Relaxed structures from a DFT study of these cases:
- a 2-atom W cluster on monolayer 1T-PtSe2
- a single W adatom on monolayer 1T-PtSe2
- a 3-atom W cluster on monolayer 1T-PtSe2
- a 4-atom W cluster on monolayer 1T-PtSe2
- a 5-atom W cluster on monolayer 1T-PtSe2
- a 6-atom W cluster on monolayer 1T-PtSe2

They can include metastable forms and reference structures, such as a clean host or a free molecule. Learned potentials proposed many of the starting structures, and made any amorphous part.

A slab (Pt16Se32W), relaxed in r2SCAN+rVV10:
49
Lattice="14.7368 0 0 7.3684 12.7624 0 0 0 21.2" pbc="T T F"
Se 7.481 2.062 1.848
Se 14.623 2.062 1.849
Se 18.421 8.639 1.848
Se 11.052 2.138 1.927
Se 16.569 11.694 1.927
Se 20.272 11.693 1.927
Se 3.684 2.13 2.015
Se 5.523 5.316 2.014
Se 9.208 5.328 1.97
Se 12.898 5.328 1.971
Se 16.582 5.316 2.015
Se 7.376 8.501 1.97
Se 11.053 8.509 1.967
Se 14.729 8.501 1.972
Se 9.221 11.696 1.971
Se 12.885 11.696 1.972
Pt 11.053 0 3.238
Pt 5.595 3.151 3.317
Pt 9.224 3.185 3.267
Pt 12.881 3.185 3.267
Pt 16.51 3.151 3.318
Pt 7.376 6.385 3.316
Pt 11.053 6.384 3.296
Pt 14.729 6.385 3.318
Pt 18.421 6.461 3.317
Pt 9.213 9.571 3.296
Pt 12.893 9.571 3.297
Pt 16.577 9.586 3.266
Pt 20.265 9.586 3.267
Pt 11.052 12.754 3.318
Pt 14.748 12.753 3.266
Pt 22.094 12.753 3.267
W 3.685 4.254 4.342
Se 1.805 1.039 4.633
Se 5.563 1.039 4.633
Se 9.222 1.057 4.577
Se 12.883 1.056 4.577
Se 7.408 4.235 4.632
Se 14.697 4.234 4.633
Se 11.052 4.254 4.619
Se 9.213 7.446 4.625
Se 12.891 7.446 4.626
Se 5.529 7.488 4.632
Se 16.576 7.489 4.633
Se 7.368 10.635 4.619
Se 11.052 10.631 4.626
Se 14.737 10.636 4.62
Se 18.421 10.649 4.577
Se 3.688 4.256 6.575

A slab (Pt16Se32W), relaxed in PBEsol:
49
Lattice="14.8016 0 0 7.4008 12.8186 0 0 0 21.2933" pbc="T T F"
Se 7.521 2.066 1.891
Se 14.681 2.067 1.891
Se 18.501 8.686 1.891
Se 3.7 2.136 2.047
Se 11.101 2.143 1.971
Se 5.551 5.341 2.046
Se 16.652 5.341 2.047
Se 9.249 5.352 2.019
Se 12.954 5.352 2.019
Se 7.409 8.538 2.019
Se 11.101 8.546 2.014
Se 14.794 8.538 2.02
Se 9.262 11.747 2.02
Se 12.941 11.747 2.02
Se 16.645 11.746 1.972
Se 20.358 11.747 1.971
Pt 11.101 0 3.259
Pt 5.622 3.164 3.314
Pt 9.266 3.2 3.284
Pt 12.937 3.2 3.285
Pt 16.581 3.164 3.314
Pt 7.405 6.411 3.334
Pt 11.101 6.412 3.316
Pt 14.798 6.411 3.334
Pt 18.503 6.492 3.313
Pt 9.254 9.613 3.316
Pt 12.949 9.612 3.316
Pt 16.648 9.629 3.287
Pt 20.356 9.629 3.284
Pt 11.101 12.815 3.334
Pt 14.813 12.808 3.287
Pt 22.191 12.808 3.285
W 3.701 4.273 4.319
Se 1.811 1.049 4.616
Se 5.589 1.05 4.616
Se 9.262 1.063 4.566
Se 12.941 1.062 4.566
Se 7.437 4.248 4.616
Se 14.765 4.248 4.616
Se 11.101 4.272 4.608
Se 5.548 7.521 4.616
Se 9.251 7.478 4.612
Se 12.952 7.478 4.612
Se 16.655 7.52 4.616
Se 7.4 10.682 4.608
Se 11.101 10.682 4.612
Se 14.801 10.682 4.609
Se 18.503 10.694 4.566
Se 3.701 4.273 6.555

A slab (Pt16Se32W), relaxed in rev-vdW-DF2:
49
Lattice="14.8747 0 0 7.4374 12.8819 0 0 0 21.3984" pbc="T T F"
Se 7.548 2.082 1.876
Se 14.764 2.083 1.876
Se 18.592 8.717 1.876
Se 3.719 2.148 2.039
Se 11.156 2.156 1.955
Se 5.578 5.367 2.039
Se 9.294 5.378 2
Se 13.018 5.378 2.001
Se 16.735 5.367 2.039
Se 7.445 8.58 2
Se 11.156 8.588 1.996
Se 14.867 8.58 2.001
Se 9.307 11.806 2.001
Se 13.005 11.806 2.001
Se 16.725 11.803 1.956
Se 20.461 11.804 1.956
Pt 11.156 0 3.271
Pt 5.645 3.182 3.348
Pt 9.309 3.215 3.296
Pt 13.003 3.215 3.297
Pt 16.667 3.182 3.349
Pt 7.444 6.445 3.349
Pt 11.156 6.443 3.328
Pt 14.868 6.445 3.349
Pt 18.594 6.518 3.348
Pt 9.299 9.66 3.328
Pt 13.013 9.66 3.328
Pt 16.732 9.675 3.299
Pt 20.455 9.675 3.296
Pt 11.156 12.875 3.349
Pt 14.885 12.873 3.299
Pt 22.301 12.873 3.297
W 3.719 4.294 4.372
Se 9.308 1.068 4.609
Se 13.004 1.067 4.609
Se 18.594 10.748 4.609
Se 1.821 1.048 4.666
Se 5.616 1.05 4.666
Se 7.478 4.273 4.666
Se 11.156 4.292 4.651
Se 14.834 4.273 4.666
Se 9.3 7.516 4.658
Se 13.013 7.516 4.658
Se 5.581 7.56 4.666
Se 16.732 7.559 4.666
Se 7.436 10.736 4.651
Se 11.156 10.732 4.658
Se 14.875 10.735 4.652
Se 3.719 4.294 6.62

A slab (Pt16Se32W2), relaxed in r2SCAN+rVV10:
50
Lattice="14.7368 0 0 7.3684 12.7624 0 0 0 21.2" pbc="T T F"
Se 12.895 5.681 1.715
Se 11.032 8.571 1.921
Se 14.758 8.57 1.921
Se 12.895 11.749 1.945
Se 3.659 2.137 2.005
Se 7.394 2.137 2.004
Se 5.525 5.313 1.989
Se 9.214 5.298 1.977
Se 16.575 5.297 1.979
Se 7.354 8.508 2.019
Se 18.435 8.508 2.019
Se 9.182 11.731 2.014
Se 16.607 11.731 2.013
Se 11.094 2.048 2.086
Se 14.697 2.049 2.086
Se 20.263 11.683 2.139
Pt 12.895 3.375 3.072
Pt 11.063 6.456 3.234
Pt 14.727 6.455 3.236
Pt 12.895 9.613 3.24
Pt 3.685 0.01 3.313
Pt 7.368 0.01 3.312
Pt 1.837 3.169 3.346
Pt 5.526 3.189 3.314
Pt 9.216 3.169 3.345
Pt 3.678 6.365 3.319
Pt 7.374 6.365 3.317
Pt 9.212 9.577 3.312
Pt 16.578 9.578 3.313
Pt 5.526 9.53 3.396
Pt 7.392 12.704 3.474
Pt 18.396 12.702 3.474
Se 5.527 1.062 4.64
Se 3.69 4.248 4.646
Se 7.363 4.248 4.645
Se 11.068 4.313 4.604
Se 14.721 4.313 4.606
Se 9.222 7.442 4.63
Se 16.567 7.443 4.631
Se 12.895 7.5 4.554
Se 11.069 10.637 4.615
Se 14.72 10.638 4.615
Se 1.878 1.062 4.704
Se 9.175 1.063 4.704
Se 5.527 7.385 4.669
Se 7.401 10.524 4.748
Se 18.388 10.524 4.749
Se 12.894 0.616 5.024
W 12.893 2.909 5.763
W 12.892 1.341 7.385

A slab (Pt16Se32W2), relaxed in r2SCAN+rVV10:
50
Lattice="14.7368 0 0 7.3684 12.7624 0 0 0 21.2" pbc="T T F"
Se 9.211 11.699 1.95
Se 3.675 2.124 1.973
Se 7.351 2.117 2.006
Se 11.069 2.117 2.006
Se 14.746 2.124 1.973
Se 5.541 5.309 2.023
Se 9.211 5.338 2.007
Se 12.88 5.31 2.023
Se 16.579 5.324 2.003
Se 7.367 8.517 1.974
Se 11.055 8.517 1.974
Se 14.742 8.505 2.003
Se 18.416 8.505 2.003
Se 12.89 11.694 1.975
Se 16.578 11.714 2.022
Se 20.269 11.694 1.974
Pt 1.842 3.187 3.31
Pt 5.514 3.172 3.337
Pt 9.21 3.19 3.27
Pt 12.907 3.172 3.337
Pt 3.686 6.38 3.333
Pt 7.378 6.402 3.338
Pt 11.043 6.402 3.339
Pt 14.735 6.38 3.334
Pt 5.529 9.573 3.31
Pt 9.211 9.579 3.29
Pt 12.893 9.573 3.311
Pt 16.579 9.573 3.333
Pt 7.375 12.759 3.29
Pt 11.047 12.759 3.29
Pt 14.715 12.76 3.339
Pt 18.443 12.76 3.338
Se 1.842 1.053 4.623
Se 7.377 10.64 4.623
Se 11.044 10.64 4.624
Se 5.5 1.048 4.654
Se 9.21 1.049 4.744
Se 12.921 1.048 4.653
Se 3.674 4.246 4.651
Se 14.747 4.245 4.651
Se 7.355 4.262 4.749
Se 11.066 4.262 4.749
Se 16.579 7.444 4.656
Se 5.527 7.459 4.651
Se 9.21 7.477 4.654
Se 12.893 7.458 4.652
Se 14.725 10.629 4.652
Se 18.433 10.629 4.652
W 9.21 3.195 6.111
W 9.207 3.233 8.316

A slab (Pt16Se32W2), relaxed in r2SCAN+rVV10:
50
Lattice="14.7368 0 0 7.3684 12.7624 0 0 0 21.2" pbc="T T F"
Se 16.945 4.969 1.684
Se 14.617 8.998 1.689
Se 5.792 5.208 1.805
Pt 15.354 6.736 1.769
Se 16.616 11.981 1.806
Se 7.422 2.157 1.946
Se 18.359 8.473 1.918
Se 3.696 2.07 1.987
Se 11.121 2.177 2.047
Se 9.289 5.353 2.049
Se 7.367 8.504 2.009
Se 9.183 11.682 2.046
Se 12.851 11.735 1.99
Se 20.258 11.699 2.008
Se 14.711 2.091 2.073
Se 12.922 5.335 2.149
Se 11.009 8.504 2.076
Pt 3.747 6.249 3.164
Pt 16.496 9.692 3.166
Pt 7.373 0.047 3.26
Pt 11.056 0.025 3.319
Pt 1.884 3.106 3.323
Pt 5.57 3.171 3.259
Pt 9.24 3.207 3.333
Pt 7.392 6.372 3.319
Pt 20.214 9.543 3.286
Pt 12.843 9.65 3.328
Pt 9.169 9.567 3.386
Pt 22.081 12.729 3.384
Pt 11.038 12.754 3.357
Pt 12.918 3.166 3.462
Pt 11.043 6.413 3.466
W 14.437 6.217 4.051
W 16.535 7.418 4.198
Se 5.532 1.067 4.65
Se 9.197 1.068 4.619
Se 3.742 4.227 4.579
Se 7.366 4.24 4.619
Se 5.458 7.394 4.576
Se 18.344 10.602 4.577
Se 14.743 10.699 4.582
Se 1.839 1.018 4.716
Se 12.878 1.004 4.735
Se 9.149 7.46 4.737
Se 7.287 10.589 4.679
Se 11.01 10.657 4.718
Se 11.041 4.246 4.751
Se 14.818 3.971 4.928
Se 12.682 7.661 4.94
Se 15.861 7.032 6.362

A slab (Pt16Se32W2), relaxed in PBEsol:
50
Lattice="14.8016 0 0 7.4008 12.8186 0 0 0 21.2933" pbc="T T F"
Se 12.951 5.69 1.777
Se 3.674 2.146 2.04
Se 7.427 2.147 2.04
Se 5.551 5.341 2.03
Se 9.253 5.322 2.028
Se 16.65 5.322 2.029
Se 11.083 8.597 1.975
Se 14.82 8.597 1.975
Se 9.227 11.775 2.048
Se 12.952 11.787 1.98
Se 16.675 11.775 2.048
Se 14.774 2.05 2.122
Se 11.128 2.05 2.122
Se 7.385 8.55 2.066
Se 18.518 8.55 2.066
Se 20.352 11.746 2.194
Pt 12.951 3.392 3.054
Pt 3.703 0.008 3.314
Pt 7.398 0.008 3.314
Pt 5.551 3.202 3.317
Pt 3.696 6.396 3.333
Pt 7.405 6.397 3.333
Pt 11.11 6.477 3.265
Pt 14.793 6.477 3.265
Pt 9.251 9.624 3.328
Pt 16.653 9.624 3.328
Pt 12.951 9.651 3.258
Pt 1.853 3.181 3.366
Pt 9.249 3.181 3.366
Pt 5.551 9.579 3.415
Pt 7.43 12.765 3.495
Pt 18.473 12.766 3.495
Se 5.551 1.066 4.613
Se 3.714 4.268 4.628
Se 7.387 4.268 4.628
Se 11.116 4.325 4.582
Se 14.787 4.325 4.582
Se 9.257 7.478 4.62
Se 12.952 7.529 4.552
Se 16.646 7.479 4.62
Se 11.118 10.689 4.597
Se 14.784 10.689 4.597
Se 1.897 1.064 4.687
Se 9.205 1.064 4.686
Se 5.551 7.422 4.655
Se 7.432 10.579 4.737
Se 18.471 10.579 4.737
Se 12.951 0.647 5.023
W 12.951 2.957 5.731
W 12.95 1.465 7.332

A slab (Pt16Se32W2, net moment 0.1 μB), relaxed in rev-vdW-DF2:
50
Lattice="14.8747 0 0 7.4374 12.8819 0 0 0 21.3984" pbc="T T F"
Se 13.015 5.709 1.763
Se 3.692 2.158 2.023
Se 7.464 2.158 2.023
Se 9.299 5.347 2.013
Se 16.732 5.347 2.013
Se 5.578 5.369 2.017
Se 11.136 8.639 1.956
Se 14.895 8.639 1.955
Se 9.281 11.827 2.023
Se 13.016 11.843 1.958
Se 16.749 11.827 2.023
Se 11.188 2.071 2.115
Se 14.843 2.071 2.115
Se 7.421 8.592 2.051
Se 18.61 8.592 2.051
Se 20.453 11.808 2.179
Pt 13.015 3.407 3.099
Pt 3.723 0.006 3.326
Pt 7.434 0.006 3.326
Pt 5.578 3.218 3.333
Pt 11.167 6.508 3.276
Pt 14.864 6.508 3.275
Pt 9.296 9.67 3.344
Pt 13.015 9.697 3.27
Pt 16.734 9.67 3.343
Pt 1.864 3.196 3.383
Pt 9.292 3.196 3.382
Pt 3.714 6.428 3.351
Pt 7.442 6.428 3.351
Pt 5.578 9.628 3.431
Pt 7.471 12.831 3.503
Pt 18.56 12.831 3.503
Se 13.015 7.566 4.596
Se 11.175 10.741 4.64
Se 14.856 10.741 4.64
Se 1.911 1.065 4.731
Se 5.578 1.069 4.658
Se 9.246 1.065 4.731
Se 3.734 4.288 4.677
Se 7.422 4.288 4.677
Se 11.153 4.353 4.66
Se 14.878 4.353 4.66
Se 5.578 7.461 4.703
Se 9.307 7.513 4.666
Se 16.723 7.513 4.666
Se 7.472 10.636 4.779
Se 18.559 10.635 4.779
Se 13.015 0.653 5.083
W 13.015 2.977 5.805
W 13.014 1.478 7.418

A slab (Pt16Se32W2), relaxed in PBEsol:
50
Lattice="14.8016 0 0 7.4008 12.8186 0 0 0 21.2933" pbc="T T F"
Se 3.69 2.131 2.031
Se 7.371 2.119 2.026
Se 11.131 2.119 2.026
Se 14.812 2.131 2.031
Se 9.251 5.376 2.026
Se 7.4 8.558 2.031
Se 11.102 8.557 2.032
Se 12.942 11.744 2.032
Se 20.362 11.744 2.032
Se 9.251 11.75 2.013
Se 5.56 5.336 2.062
Se 12.943 5.336 2.062
Se 16.652 5.345 2.053
Se 14.805 8.544 2.053
Se 18.499 8.544 2.053
Se 16.652 11.76 2.063
Pt 9.251 3.204 3.238
Pt 7.383 -0.001 3.348
Pt 11.119 -0.001 3.348
Pt 1.85 3.202 3.337
Pt 5.541 3.189 3.347
Pt 12.961 3.19 3.347
Pt 7.409 6.426 3.347
Pt 11.093 6.426 3.348
Pt 5.553 9.615 3.337
Pt 9.251 9.623 3.32
Pt 12.949 9.615 3.337
Pt 7.408 12.814 3.319
Pt 11.094 12.814 3.32
Pt 3.701 6.409 3.351
Pt 14.801 6.409 3.351
Pt 16.652 9.615 3.352
Se 1.85 1.06 4.624
Se 5.536 1.06 4.637
Se 12.966 1.06 4.637
Se 3.695 4.267 4.64
Se 14.807 4.267 4.64
Se 5.553 7.485 4.641
Se 9.251 7.495 4.637
Se 12.95 7.485 4.641
Se 16.652 7.477 4.645
Se 7.408 10.686 4.625
Se 11.094 10.686 4.625
Se 14.794 10.68 4.641
Se 18.51 10.68 4.641
Se 9.251 1.08 4.695
Se 7.411 4.268 4.695
Se 11.091 4.267 4.695
W 9.25 3.205 6.094
W 9.24 3.217 8.226

A slab (Pt16Se32W2), relaxed in rev-vdW-DF2:
50
Lattice="14.8747 0 0 7.4374 12.8819 0 0 0 21.3984" pbc="T T F"
Se 3.708 2.14 2.01
Se 7.416 2.134 2.024
Se 11.177 2.135 2.024
Se 14.885 2.14 2.01
Se 5.589 5.362 2.048
Se 9.297 5.393 2.025
Se 13.005 5.362 2.048
Se 16.734 5.372 2.035
Se 7.437 8.6 2.01
Se 11.156 8.6 2.01
Se 14.879 8.585 2.035
Se 18.59 8.585 2.035
Se 9.297 11.809 1.989
Se 13.006 11.803 2.011
Se 16.734 11.82 2.048
Se 20.463 11.803 2.011
Pt 1.859 3.217 3.348
Pt 9.297 3.22 3.279
Pt 5.58 9.663 3.348
Pt 9.297 9.671 3.33
Pt 13.013 9.663 3.348
Pt 7.445 12.877 3.33
Pt 11.148 12.877 3.33
Pt 5.567 3.204 3.364
Pt 13.026 3.204 3.364
Pt 3.72 6.44 3.365
Pt 14.874 6.44 3.365
Pt 7.446 6.459 3.365
Pt 11.147 6.459 3.365
Pt 16.734 9.662 3.365
Pt 14.855 12.88 3.365
Pt 18.613 12.881 3.365
Se 1.859 1.065 4.666
Se 5.559 1.063 4.684
Se 13.034 1.063 4.684
Se 3.711 4.287 4.685
Se 14.882 4.287 4.685
Se 5.58 7.525 4.686
Se 9.296 7.537 4.685
Se 13.014 7.525 4.686
Se 16.734 7.514 4.691
Se 7.445 10.739 4.666
Se 11.148 10.739 4.666
Se 14.865 10.731 4.686
Se 18.603 10.731 4.686
Se 9.297 1.068 4.764
Se 7.432 4.297 4.765
Se 11.161 4.297 4.765
W 9.296 3.222 6.164
W 9.286 3.243 8.311

A slab (Pt16Se32W3), relaxed in r2SCAN+rVV10:
51
Lattice="14.7368 0 0 7.3684 12.7624 0 0 0 21.2" pbc="T T F"
Se 20.583 11.523 1.708
Se 7.442 8.463 1.887
Se 18.413 8.499 1.933
Se 3.676 2.128 2.029
Se 14.711 2.12 2.013
Se 5.514 5.304 1.995
Se 9.233 5.35 1.956
Se 12.901 5.272 2.047
Se 16.56 5.309 2.005
Se 11.105 8.477 1.971
Se 14.736 8.513 2.026
Se 9.264 11.699 1.951
Se 12.92 11.687 2.038
Se 7.337 2.124 2.106
Se 10.968 2.151 2.08
Se 16.518 11.788 2.054
Pt 18.55 12.699 3.081
Pt 5.615 9.525 3.197
Pt 9.254 9.548 3.247
Pt 16.556 3.186 3.34
Pt 7.374 6.39 3.281
Pt 11.064 6.374 3.327
Pt 14.733 6.375 3.346
Pt 18.413 6.389 3.304
Pt 16.578 9.585 3.301
Pt 7.418 12.706 3.269
Pt 11.053 12.756 3.338
Pt 5.489 3.212 3.377
Pt 9.156 3.246 3.411
Pt 12.863 3.18 3.378
Pt 12.902 9.56 3.36
Pt 7.316 0.041 3.457
Se 18.507 10.637 4.496
Se 12.907 0.96 4.615
Se 5.532 7.453 4.608
Se 9.211 7.45 4.608
Se 16.589 7.454 4.644
Se 7.411 10.58 4.555
Se 11.043 10.618 4.646
Se 1.831 1.052 4.663
Se 5.426 1.099 4.748
Se 14.733 4.249 4.68
Se 3.642 4.286 4.667
Se 7.299 4.345 4.701
Se 11.035 4.273 4.695
Se 12.893 7.435 4.681
Se 14.841 10.655 4.76
Se 8.777 1.331 5.047
W 10.699 0.057 5.81
W 16.561 11.187 6.704
W 8.991 0.51 7.47

A slab (Pt16Se32W3, net moment 0.5 μB), relaxed in r2SCAN+rVV10:
51
Lattice="14.7368 0 0 7.3684 12.7624 0 0 0 21.2" pbc="T T F"
Se 9.982 5.765 0.324
Pt 9.336 3.755 1.57
Pt 7.919 6.209 1.571
Se 13.191 4.947 1.788
Se 10.88 8.951 1.788
Se 11.142 2.033 1.885
Se 7.331 8.634 1.885
Pt 11.55 6.669 2.032
Se 14.737 8.508 1.953
Se 14.776 2.064 2.145
Se 16.684 5.239 2.104
Se 18.41 8.447 2.119
Se 16.52 11.72 2.119
Se 20.214 11.671 2.136
Se 9.175 11.766 2.144
Se 12.879 11.829 2.105
Se 3.82 2.205 2.352
Se 7.396 2.245 2.366
Se 5.644 5.283 2.368
Pt 14.742 6.303 3.242
Pt 12.83 9.615 3.243
Pt 10.983 0.003 3.445
Pt 12.858 3.107 3.407
Pt 5.494 9.511 3.444
Pt 16.532 9.545 3.378
Pt 9.119 9.582 3.408
Pt 3.66 0.001 3.516
Pt 1.831 3.169 3.516
W 9.608 5.547 3.492
Pt 18.391 6.38 3.53
Pt 14.721 12.737 3.531
Pt 22.055 12.734 3.492
Pt 5.557 3.208 3.917
W 8.611 3.405 4.236
W 7.256 5.753 4.239
Se 12.649 7.303 4.165
Se 14.666 4.256 4.7
Se 16.445 7.426 4.698
Se 14.654 10.528 4.698
Se 11.019 10.573 4.701
Se 18.367 10.604 4.74
Se 12.816 1.024 4.791
Se 7.295 10.587 4.791
Se 1.782 1.029 4.85
Se 10.97 4.054 4.922
Se 8.996 7.473 4.923
Se 5.499 0.894 4.956
Se 9.175 0.896 4.971
Se 3.525 4.314 4.956
Se 5.364 7.498 4.969
Se 6.943 4.006 5.976

A slab (Pt16Se32W3), relaxed in PBEsol:
51
Lattice="14.8016 0 0 7.4008 12.8186 0 0 0 21.2933" pbc="T T F"
Se 20.668 11.581 1.765
Se 7.487 8.5 1.933
Se 5.535 5.328 2.043
Se 9.275 5.377 2.004
Se 11.152 8.517 2.025
Se 18.5 8.527 1.979
Se 9.303 11.75 2.009
Se 3.689 2.135 2.08
Se 7.363 2.133 2.138
Se 14.775 2.127 2.068
Se 11.017 2.187 2.094
Se 12.957 5.298 2.097
Se 16.634 5.329 2.058
Se 14.793 8.547 2.074
Se 12.986 11.742 2.098
Se 16.573 11.827 2.064
Pt 18.636 12.755 3.015
Pt 5.64 9.564 3.216
Pt 7.407 6.417 3.299
Pt 11.113 6.405 3.346
Pt 18.494 6.415 3.328
Pt 9.295 9.591 3.274
Pt 16.647 9.624 3.31
Pt 7.448 12.763 3.301
Pt 5.513 3.224 3.392
Pt 12.915 3.192 3.397
Pt 16.627 3.197 3.364
Pt 9.192 3.26 3.418
Pt 14.796 6.402 3.365
Pt 12.961 9.604 3.386
Pt 11.106 12.812 3.363
Pt 7.356 0.039 3.472
Se 18.579 10.718 4.435
Se 12.935 0.95 4.58
Se 5.558 7.485 4.595
Se 9.25 7.481 4.601
Se 16.661 7.489 4.633
Se 7.441 10.623 4.554
Se 11.093 10.666 4.644
Se 1.842 1.056 4.658
Se 5.462 1.108 4.74
Se 3.659 4.3 4.657
Se 11.076 4.289 4.675
Se 14.794 4.265 4.672
Se 7.329 4.358 4.688
Se 12.951 7.468 4.672
Se 14.926 10.711 4.747
Se 8.847 1.329 5.006
W 10.76 0.03 5.756
W 16.647 11.21 6.664
W 9.027 0.475 7.403

A slab (Pt16Se32W3), relaxed in rev-vdW-DF2:
51
Lattice="14.8747 0 0 7.4374 12.8819 0 0 0 21.3984" pbc="T T F"
Se 20.766 11.635 1.749
Se 7.52 8.542 1.911
Se 5.566 5.353 2.023
Se 9.32 5.41 1.978
Se 16.714 5.355 2.037
Se 11.206 8.558 1.999
Se 18.588 8.575 1.962
Se 9.348 11.808 1.985
Se 3.708 2.146 2.061
Se 7.403 2.142 2.129
Se 14.846 2.138 2.051
Se 11.072 2.178 2.101
Se 13.023 5.323 2.077
Se 14.871 8.59 2.056
Se 13.044 11.799 2.073
Se 16.67 11.893 2.075
Pt 18.719 12.82 3.097
Pt 5.67 9.61 3.228
Pt 18.586 6.447 3.336
Pt 7.443 6.45 3.31
Pt 9.341 9.638 3.281
Pt 16.732 9.671 3.331
Pt 7.484 12.824 3.311
Pt 5.54 3.24 3.407
Pt 12.981 3.21 3.413
Pt 16.71 3.214 3.375
Pt 9.24 3.281 3.431
Pt 11.168 6.437 3.355
Pt 14.87 6.434 3.379
Pt 13.026 9.652 3.394
Pt 11.158 12.875 3.373
Pt 7.387 0.037 3.489
Se 18.678 10.743 4.517
Se 5.585 7.522 4.639
Se 9.298 7.519 4.641
Se 7.481 10.675 4.595
Se 13.019 0.965 4.654
Se 1.848 1.06 4.7
Se 3.677 4.324 4.7
Se 11.132 4.316 4.723
Se 14.869 4.288 4.717
Se 7.368 4.384 4.73
Se 13.014 7.506 4.714
Se 16.744 7.521 4.676
Se 11.148 10.717 4.682
Se 5.481 1.11 4.784
Se 14.993 10.758 4.802
Se 8.872 1.348 5.071
W 10.795 0.05 5.839
W 16.719 11.3 6.756
W 9.079 0.519 7.512

A slab (Pt16Se32W4), relaxed in r2SCAN+rVV10:
52
Lattice="14.7368 0 0 7.3684 12.7624 0 0 0 21.2" pbc="T T F"
Se 9.482 5.138 1.786
Se 13.002 5.256 1.876
Se 11.066 8.516 1.921
Se 3.706 2.144 2.022
Se 11.036 2.127 1.994
Se 14.764 2.106 1.967
Se 7.365 2.155 2.049
Se 16.58 5.289 1.962
Se 7.286 8.469 2.046
Se 14.747 8.519 1.987
Se 12.898 11.721 1.999
Se 16.573 11.709 2.029
Se 20.271 11.703 2.005
Se 9.203 11.756 1.969
Se 5.496 5.364 2.118
Se 18.392 8.519 2.068
Pt 7.491 6.3 3.241
Pt 11.17 6.331 3.192
Pt 0.006 0.003 3.345
Pt 3.684 0.012 3.325
Pt 11.056 0.008 3.338
Pt 1.841 3.184 3.32
Pt 9.262 3.181 3.347
Pt 12.921 3.174 3.273
Pt 14.75 6.37 3.284
Pt 9.212 9.576 3.264
Pt 12.889 9.576 3.296
Pt 7.361 0.015 3.351
Pt 5.497 3.2 3.389
Pt 18.337 6.388 3.406
Pt 16.547 9.589 3.366
Pt 20.216 9.613 3.388
Se 9.333 7.419 4.451
Se 11.12 4.264 4.606
Se 14.731 4.251 4.614
Se 12.905 7.438 4.604
Se 11.033 10.623 4.612
Se 5.514 1.05 4.689
Se 1.843 1.065 4.661
Se 9.213 1.058 4.696
Se 12.899 1.074 4.656
Se 3.644 4.25 4.701
Se 7.375 4.223 4.717
Se 16.483 7.465 4.708
Se 7.378 10.588 4.715
Se 14.695 10.645 4.664
Se 18.366 10.68 4.722
Se 5.149 7.671 4.889
W 7.103 6.423 6.029
W 8.99 7.471 6.889
W 7.329 9.11 6.93
W 5.51 7.742 7.309

A slab (Pt16Se32W4, net moment 2 μB), relaxed in r2SCAN+rVV10:
52
Lattice="14.7368 0 0 7.3684 12.7624 0 0 0 21.2" pbc="T T F"
Se 5.514 5.676 1.726
Se 7.355 8.594 1.936
Se 18.437 8.584 1.935
Se 12.895 11.633 1.852
Se 3.685 2.132 1.978
Se 7.367 2.131 1.972
Se 9.218 5.273 2.018
Se 16.569 5.273 2.029
Se 11.018 8.466 1.97
Se 14.768 8.469 1.971
Se 9.046 11.672 1.965
Se 16.751 11.676 1.956
Se 12.893 5.267 2.056
Se 20.277 11.786 2.118
Se 11.037 2.115 2.155
Se 14.753 2.11 2.162
Pt 5.526 3.364 3.074
Pt 7.355 6.452 3.243
Pt 11.026 12.703 3.185
Pt 14.774 12.697 3.178
Pt 11.04 6.361 3.344
Pt 14.747 6.363 3.345
Pt 18.426 6.451 3.259
Pt 12.892 9.529 3.251
Pt 9.186 9.564 3.31
Pt 16.601 9.567 3.307
Pt 20.262 9.609 3.317
Pt 1.882 3.186 3.415
Pt 9.173 3.187 3.407
Pt 12.896 3.184 3.452
Pt 7.368 12.756 3.478
Pt 18.433 12.758 3.464
Se 5.535 0.633 4.58
Se 3.759 4.331 4.603
Se 7.297 4.332 4.592
Se 9.196 7.443 4.646
Se 12.893 7.448 4.638
Se 5.526 7.479 4.575
Se 11.093 10.606 4.609
Se 14.687 10.606 4.614
Se 11.029 4.268 4.734
Se 14.761 4.273 4.739
Se 16.585 7.451 4.652
Se 7.375 10.589 4.707
Se 18.412 10.593 4.703
Se 2.056 1.052 4.792
Se 8.993 1.056 4.787
Se 12.895 1.076 4.831
W 5.526 2.778 5.729
W 12.924 12.131 6.677
W 4.044 1.182 6.782
W 7.048 1.19 6.773

A slab (Pt16Se32W4, net moment 2 μB), relaxed in r2SCAN+rVV10:
52
Lattice="14.7368 0 0 7.3684 12.7624 0 0 0 21.2" pbc="T T F"
Se 11.068 2.517 1.484
Se 20.608 11.517 1.485
Se 9.24 5.667 1.605
Se 7.685 8.359 1.605
Se 12.963 5.572 1.786
Se 9.465 11.63 1.786
Se 14.726 2.121 1.901
Se 5.477 5.289 1.909
Se 3.676 2.099 2.006
Se 16.55 5.325 2.006
Se 11.166 8.574 1.96
Pt 18.362 12.729 1.969
Se 7.363 1.995 2.099
Se 18.305 8.569 2.099
Se 14.815 8.542 2.174
Se 12.963 11.749 2.174
Se 16.356 11.57 2.252
Pt 9.155 3.409 2.93
Pt 5.688 9.414 2.93
Pt 12.893 3.264 3.096
Pt 7.381 6.388 3.126
Pt 11.054 6.433 3.146
Pt 9.255 9.547 3.146
Pt 7.431 12.725 3.096
Pt 5.505 3.179 3.311
Pt 16.555 3.177 3.282
Pt 18.401 6.368 3.311
Pt 14.731 6.376 3.367
Pt 12.912 9.582 3.421
Pt 11.045 12.76 3.367
Pt 7.345 -0.001 3.665
Pt 16.567 9.552 3.665
W 10.866 1.582 3.943
W 19.697 11.81 3.943
Se 11.014 4.156 4.542
Se 7.438 4.271 4.464
Se 9.189 7.432 4.491
Se 5.575 7.496 4.464
Se 7.263 10.652 4.542
Se 1.716 1.048 4.602
Se 3.666 4.243 4.615
Se 14.661 4.152 4.602
Se 12.835 7.386 4.661
Se 10.972 10.614 4.66
Se 5.41 1.146 4.798
Se 16.593 7.303 4.798
W 13.192 1.235 4.9
Se 14.642 10.581 4.942
Se 8.963 1.02 5.466
Se 18.26 10.443 5.466
W 11.219 0.096 6.013
Se 12.988 1.118 7.355
